Relaxed point defects in Cu2BeGeSe4 (I-42m)

Each is one defect in a periodic cell, named by the atoms that it adds and removes. Nearby atoms may have rearranged, and its site needn't be the most stable one. Unless it was free, the lattice is the bulk crystal's, which may come from another functional.

Be in place of one Ge atom (Be7Cu12Ge5Se24, charge -2), relaxed in r2SCAN:
48
Lattice="2.691 -8.0729 -5.6064 -2.691 8.0729 -5.6064 10.7638 0 0" pbc="T T T"
Se 4.093 -1.268 -9.836
Se 9.485 -1.27 -9.818
Se 1.278 1.265 -9.818
Se 6.671 1.264 -9.835
Cu 5.359 -2.701 -8.406
Cu 10.794 -2.65 -8.359
Cu -0.03 2.646 -8.357
Cu 5.403 2.694 -8.405
Cu 2.656 -0.039 -8.349
Cu 8.109 0.035 -8.348
Se 3.947 -3.977 -6.974
Se 9.353 -3.982 -6.988
Se 6.783 -1.415 -6.987
Se 3.98 1.409 -6.984
Se 1.41 3.978 -6.987
Se 6.815 3.972 -6.975
Se 1.336 -1.341 -6.869
Se 9.429 1.337 -6.869
Ge 5.37 -5.372 -5.595
Ge 10.776 -5.38 -5.61
Be 2.624 -2.642 -5.648
Be 8.133 -2.634 -5.577
Ge 5.382 -0.004 -5.604
Be 10.763 -0.003 -5.612
Be 2.63 2.631 -5.575
Be 8.137 2.637 -5.649
Ge -0.013 5.375 -5.608
Ge 5.393 5.368 -5.596
Se 9.427 -1.348 -4.347
Se 1.336 1.342 -4.349
Se 1.423 -3.985 -4.219
Se 6.813 -3.961 -4.232
Se 3.967 -1.417 -4.23
Se 6.796 1.413 -4.23
Se 3.952 3.956 -4.233
Se 9.34 3.979 -4.219
Cu 10.725 -2.666 -2.855
Cu 2.64 0.028 -2.858
Cu 8.125 -0.032 -2.858
Cu 0.04 2.663 -2.858
Cu 5.397 -2.675 -2.793
Cu 5.367 2.67 -2.791
Se 1.275 -1.285 -1.395
Se 6.69 -1.269 -1.373
Se 4.073 1.264 -1.371
Se 9.49 1.282 -1.396
Be 5.383 -0.002 -0.004
Be 10.763 -0.002 -0.007

Ge in place of one Cu atom (Be6Cu11Ge7Se24, charge +3), loosely relaxed in r2SCAN:
48
Lattice="2.691 -8.0729 -5.6064 -2.691 8.0729 -5.6064 10.7638 0 0" pbc="T T T"
Se 4.088 -1.283 -9.826
Se 9.471 -1.308 -9.835
Se 1.305 1.26 -9.811
Se 6.611 1.254 -9.825
Cu 8.04 -0.023 -8.453
Cu 5.398 -2.671 -8.401
Cu 10.755 -2.723 -8.43
Cu 2.682 -0.04 -8.361
Ge 0.001 2.69 -8.386
Cu 5.385 2.689 -8.39
Se 3.982 -3.968 -6.993
Se 9.367 -3.984 -6.987
Se 1.409 -1.479 -6.973
Se 6.814 -1.412 -6.977
Se 9.304 1.349 -7.001
Se 3.996 1.381 -6.991
Se 1.462 4.031 -7.001
Se 6.772 4 -6.992
Ge 10.68 -5.484 -5.655
Ge 5.47 -5.281 -5.654
Be 2.8 -2.654 -5.62
Be 8.105 -2.686 -5.618
Ge 0.093 -0.065 -5.551
Ge 5.412 -0.002 -5.612
Be 2.76 2.613 -5.598
Be 8.005 2.768 -5.597
Ge -0.089 5.446 -5.551
Ge 5.355 5.383 -5.612
Be 7.966 8.033 -5.622
Se 1.39 -3.953 -4.204
Se 6.848 -3.947 -4.217
Se 3.989 -1.386 -4.229
Se 9.37 -1.408 -4.221
Se 1.415 1.435 -4.23
Se 6.816 1.407 -4.242
Se 9.353 3.943 -4.23
Se 3.951 3.972 -4.242
Cu 5.418 -2.671 -2.845
Cu 10.777 -2.65 -2.757
Cu 2.707 0.03 -2.823
Cu 8.062 -0.021 -2.795
Cu 0.004 2.69 -2.788
Cu 5.384 2.691 -2.822
Se 6.644 -1.28 -1.371
Se 1.286 -1.212 -1.367
Se 4.093 1.293 -1.38
Se 9.478 1.277 -1.388
Be 5.352 -0.007 -0.012

Ge in place of one Cu atom (Be6Cu11Ge7Se24, charge +1), loosely relaxed in r2SCAN:
48
Lattice="2.691 -8.0729 -5.6064 -2.691 8.0729 -5.6064 10.7638 0 0" pbc="T T T"
Se 9.47 -1.308 -9.818
Se 4.112 -1.2 -9.798
Se 1.23 1.179 -9.781
Se 6.6 1.249 -9.85
Cu 8.033 -0.001 -8.463
Cu 10.751 -2.731 -8.381
Cu 5.41 -2.641 -8.432
Ge 0.002 2.69 -8.394
Cu 5.386 2.698 -8.414
Cu 2.676 -0.023 -8.315
Se 9.259 1.455 -7.053
Se 1.53 3.913 -7.065
Se 9.331 -3.998 -7.005
Se 3.978 -3.914 -7.022
Se 1.435 -1.505 -6.968
Se 6.841 -1.419 -6.978
Se 4.031 1.379 -6.983
Se 6.749 3.998 -6.976
Ge 10.712 -5.466 -5.661
Be 8.03 -8.057 -5.615
Ge 5.431 -5.29 -5.641
Be 8.12 -2.706 -5.622
Be 2.818 -2.636 -5.63
Ge 5.429 -0.027 -5.606
Be 2.771 2.589 -5.608
Be 8.004 2.785 -5.598
Ge 5.342 5.406 -5.606
Be 7.947 8.017 -5.625
Ge 0.06 -0.06 -5.529
Ge -0.055 5.432 -5.547
Se 6.824 1.405 -4.252
Se 3.941 3.976 -4.26
Se 1.454 -3.894 -4.197
Se 6.868 -3.924 -4.241
Se 9.335 -1.503 -4.186
Se 3.984 -1.379 -4.214
Se 1.468 1.467 -4.212
Se 9.305 3.92 -4.208
Cu 5.42 -2.679 -2.861
Cu 5.37 2.685 -2.853
Cu 2.7 0.039 -2.771
Cu 8.052 -0.047 -2.814
Cu 0.01 2.699 -2.78
Cu 10.787 -2.681 -2.723
Se 6.616 -1.272 -1.368
Se 1.25 -1.192 -1.368
Se 9.49 1.233 -1.417
Se 4.116 1.302 -1.384

Ge in place of one Be atom (Be5Cu12Ge7Se24, charge +2), loosely relaxed in r2SCAN:
48
Lattice="2.691 -8.0729 -5.6064 -2.691 8.0729 -5.6064 10.7638 0 0" pbc="T T T"
Ge 10.763 -0.002 -11.21
Se 4.105 -1.275 -9.84
Se 6.657 1.274 -9.84
Se 9.388 -1.358 -9.726
Se 1.371 1.36 -9.728
Cu 5.355 -2.7 -8.415
Cu 10.783 -2.71 -8.378
Cu 2.729 -0.024 -8.368
Cu 8.029 0.026 -8.362
Cu -0.024 2.71 -8.375
Cu 5.403 2.696 -8.414
Se 3.964 -3.973 -6.974
Se 9.318 -3.964 -7.001
Se 1.405 -1.404 -6.977
Se 6.761 -1.419 -6.991
Se 4.001 1.414 -6.99
Se 9.357 1.403 -6.974
Se 1.447 3.961 -7.002
Se 6.796 3.971 -6.975
Ge 5.455 -5.31 -5.641
Ge 10.697 -5.325 -5.577
Be 2.693 -2.673 -5.61
Be 8.072 -2.657 -5.626
Ge 0 -0.002 -5.603
Ge 5.382 -0.002 -5.609
Be 2.691 2.653 -5.627
Be 8.067 2.673 -5.609
Ge 0.068 5.322 -5.578
Ge 5.309 5.31 -5.642
Se 1.42 -3.975 -4.239
Se 6.834 -3.943 -4.227
Se 3.981 -1.421 -4.233
Se 9.354 -1.413 -4.24
Se 1.408 1.411 -4.24
Se 6.78 1.42 -4.232
Se 3.928 3.943 -4.228
Se 9.341 3.976 -4.239
Cu 5.411 -2.679 -2.808
Cu 10.734 -2.726 -2.834
Cu 2.724 0.025 -2.842
Cu 8.039 -0.025 -2.842
Cu 0.026 2.725 -2.838
Cu 5.351 2.68 -2.808
Se 1.362 -1.365 -1.492
Se 9.402 1.362 -1.492
Se 6.666 -1.274 -1.373
Se 4.096 1.273 -1.373
Be 5.381 0 -0.006

Be in place of one Cu atom (Be17Cu31Ge16Se64, charge +1), relaxed in r2SCAN:
128
Lattice="10.7638 10.7638 0 -10.7638 10.7638 0 0 10.7638 11.2128" pbc="T T T"
Ge 2.698 2.737 0.02
Be 0.033 5.396 0.027
Ge -2.686 8.075 0.007
Be -5.382 10.776 0.008
Be 0.003 10.775 0.004
Be 10.729 10.762 0.03
Ge 8.065 13.404 0.019
Ge -2.687 13.454 0.004
Ge 2.686 13.452 0.005
Be -0.003 16.148 0.003
Be 5.383 16.147 0.005
Ge 2.688 18.83 0.003
Se -4.086 6.655 1.379
Se 1.294 6.682 1.381
Se -6.674 9.489 1.373
Se -1.282 9.488 1.373
Se 4.098 9.482 1.375
Se -4.094 12.048 1.377
Se 1.283 12.049 1.379
Se 6.644 12.035 1.389
Se -6.644 14.878 1.383
Se -1.283 14.864 1.373
Se 4.096 14.865 1.373
Se -4.1 17.431 1.383
Se 1.284 17.423 1.375
Se -1.293 20.229 1.378
Se -1.234 4.049 1.453
Se -9.531 12.102 1.461
Be 0.002 2.699 2.803
Cu 0 8.075 2.802
Cu -2.691 10.758 2.811
Cu 2.688 10.757 2.807
Cu 8.075 10.763 2.802
Cu 0 13.449 2.804
Cu 5.372 13.448 2.809
Cu -5.372 13.45 2.808
Cu -8.075 16.134 2.802
Cu -2.69 16.139 2.808
Cu 2.69 16.139 2.81
Cu 8.08 16.135 2.814
Cu -5.381 18.834 2.815
Cu 0.001 18.819 2.8
Cu 5.381 18.827 2.794
Cu 2.683 21.524 2.808
Se -1.422 6.812 4.229
Se -3.978 9.356 4.231
Se 1.406 9.36 4.238
Se -6.775 12.164 4.231
Se -1.408 12.175 4.239
Se 3.967 12.173 4.24
Se -9.407 14.691 4.156
Se -3.968 14.738 4.236
Se 1.406 14.738 4.234
Se 6.772 14.747 4.232
Se -6.798 17.548 4.238
Se -1.408 17.552 4.241
Se 3.974 17.555 4.238
Se -3.965 20.131 4.235
Se 1.423 20.098 4.22
Se -1.353 22.992 4.151
Be -2.701 8.094 5.615
Be 2.687 8.08 5.606
Ge -0.002 10.767 5.61
Ge 5.377 10.765 5.607
Be -8.066 13.427 5.583
Be -2.688 13.459 5.611
Be 2.688 13.466 5.609
Be 8.063 13.494 5.585
Ge -5.379 16.139 5.607
Ge 0 16.139 5.61
Ge 5.373 16.154 5.618
Ge 10.715 16.151 5.596
Be -2.687 18.843 5.608
Be 2.701 18.832 5.616
Ge 0.049 21.517 5.589
Ge 5.389 21.518 5.616
Se -1.401 9.357 6.985
Se -3.972 12.173 6.981
Se 1.41 12.175 6.979
Se -6.806 14.732 6.963
Se -1.406 14.736 6.987
Se 3.977 14.736 6.986
Se -9.367 17.528 6.956
Se -3.974 17.554 6.981
Se 1.403 17.554 6.979
Se 6.79 17.559 6.979
Se -6.789 20.119 6.986
Se -1.396 20.148 6.96
Se 3.973 20.12 6.984
Se -3.957 22.94 6.959
Se 1.413 22.941 6.973
Se -1.415 25.496 6.979
Cu 0.002 13.446 8.419
Cu -2.689 16.139 8.415
Cu 2.691 16.142 8.406
Cu -5.382 18.829 8.416
Cu -0.007 18.833 8.413
Cu 5.381 18.832 8.415
Cu -8.073 21.521 8.412
Cu -2.69 21.519 8.407
Cu 2.693 21.522 8.413
Cu 8.074 21.517 8.41
Cu -5.381 24.202 8.419
Cu -0.001 24.212 8.413
Cu 5.381 24.218 8.414
Cu -2.694 26.904 8.411
Cu 2.689 26.901 8.405
Cu 0.008 29.59 8.416
Se -1.277 12.038 9.847
Se -6.665 17.425 9.838
Se 4.1 17.428 9.84
Se -4.101 20.247 9.845
Se 1.281 20.248 9.845
Se 6.663 20.246 9.847
Se -1.284 22.81 9.84
Se 4.096 22.815 9.841
Se -4.097 25.626 9.846
Se 1.281 25.628 9.843
Se -1.283 28.191 9.841
Se -4.072 14.853 9.864
Se 1.279 14.873 9.85
Se -1.278 17.414 9.861
Se -9.487 20.264 9.866
Se -6.695 22.819 9.864
Be 5.395 16.164 11.211
Ge 2.701 18.843 11.207
Ge 8.062 18.825 11.212
Be 5.369 21.525 11.21

Cu in place of one Be atom (Be15Cu33Ge16Se64, charge -1), relaxed in r2SCAN:
128
Lattice="10.7638 10.7638 0 -10.7638 10.7638 0 0 10.7638 11.2128" pbc="T T T"
Ge 2.696 8.068 0.003
Ge -2.693 13.458 0.002
Ge -8.062 13.464 0.053
Ge -2.711 18.82 0.052
Se -1.292 4.096 1.348
Se -6.665 9.472 1.349
Se -4.097 6.666 1.37
Se 1.284 6.663 1.375
Se -1.284 9.482 1.364
Se 4.102 9.486 1.369
Se -4.098 12.048 1.374
Se 1.286 12.048 1.37
Se -9.408 12.102 1.438
Se 6.672 12.059 1.353
Se -6.631 14.897 1.374
Se -1.279 14.868 1.369
Se 4.097 14.865 1.367
Se -4.134 17.396 1.379
Se 1.295 17.438 1.352
Se -1.349 20.183 1.424
Cu -0.001 2.697 2.791
Cu -2.69 5.374 2.791
Cu -5.385 8.065 2.79
Cu 0 8.067 2.8
Cu -2.692 10.757 2.805
Cu 2.691 10.757 2.806
Cu 8.058 10.768 2.805
Cu 0.003 13.45 2.802
Cu 5.383 13.444 2.789
Cu -5.377 13.455 2.806
Cu -8.068 16.141 2.812
Cu -2.694 16.137 2.808
Cu 2.687 16.144 2.791
Cu -5.385 18.829 2.806
Cu 0.001 18.816 2.791
Cu 2.719 21.51 2.817
Se -1.409 6.788 4.235
Se -3.976 9.353 4.23
Se 1.407 9.356 4.233
Se -6.78 12.172 4.238
Se -1.407 12.174 4.236
Se 3.975 12.176 4.237
Se -9.361 14.737 4.226
Se -3.967 14.736 4.241
Se 1.41 14.743 4.232
Se 6.789 14.738 4.222
Se -6.797 17.564 4.248
Se -1.404 17.557 4.228
Se 3.972 17.555 4.23
Se -3.973 20.128 4.222
Se 1.408 20.115 4.216
Se -1.41 22.943 4.221
Be -2.689 8.08 5.605
Be 2.688 8.085 5.618
Ge -5.381 10.767 5.604
Ge 0.002 10.762 5.617
Be -8.077 13.459 5.595
Be -2.687 13.46 5.612
Be 2.689 13.461 5.606
Be 8.074 13.461 5.599
Ge -10.751 16.144 5.605
Ge -5.382 16.146 5.604
Ge -0.012 16.146 5.602
Ge 5.383 16.143 5.604
Be -2.688 18.85 5.59
Be 2.687 18.844 5.599
Ge -5.382 21.514 5.604
Ge 0 21.526 5.589
Se -1.411 9.354 6.986
Se -3.983 12.172 6.969
Se 1.412 12.176 6.984
Se -6.797 14.736 6.964
Se -1.403 14.74 6.979
Se 3.975 14.739 6.981
Se -9.36 17.554 6.978
Se -3.969 17.565 6.959
Se 1.409 17.553 6.97
Se 6.791 17.556 6.976
Se -6.791 20.128 6.984
Se -1.407 20.121 6.972
Se 3.975 20.117 6.974
Se -3.975 22.94 6.969
Se 1.406 22.937 6.97
Se -1.411 25.506 6.974
Cu -5.388 13.456 8.401
Cu 0.008 13.465 8.405
Cu -8.07 16.135 8.4
Cu -2.697 16.142 8.396
Cu 2.688 16.136 8.412
Cu -5.381 18.828 8.4
Cu -0.002 18.831 8.405
Cu 5.384 18.832 8.414
Cu -8.059 21.53 8.406
Cu -2.691 21.52 8.4
Cu 2.691 21.52 8.401
Cu 8.047 21.511 8.392
Cu -5.385 24.21 8.415
Cu -0.002 24.215 8.404
Cu -2.687 26.908 8.413
Cu -0.007 29.578 8.405
Se -1.352 12.106 9.765
Se -4.133 14.898 9.831
Se -6.631 17.395 9.828
Se -1.284 17.426 9.832
Se 4.097 17.429 9.834
Se -9.417 20.179 9.777
Se -4.103 20.249 9.837
Se 1.283 20.245 9.843
Se -1.285 22.812 9.836
Se 4.099 22.81 9.831
Se -4.098 25.629 9.838
Se 1.279 25.632 9.838
Se 1.291 14.859 9.857
Se 6.666 20.236 9.856
Se -6.671 22.824 9.852
Se -1.295 28.203 9.853
Cu 0.002 10.764 11.208
Ge -2.701 13.465 11.153
Be 0 16.142 11.21
Be -5.381 16.151 11.211
Be 5.381 16.152 11.208
Ge -8.054 18.82 11.156
Ge -2.695 18.832 11.205
Be -5.392 21.538 11.21
Be 0 21.536 11.21
Be 5.392 21.537 11.209
Ge 2.693 24.22 11.206
Be 0 26.932 11.21
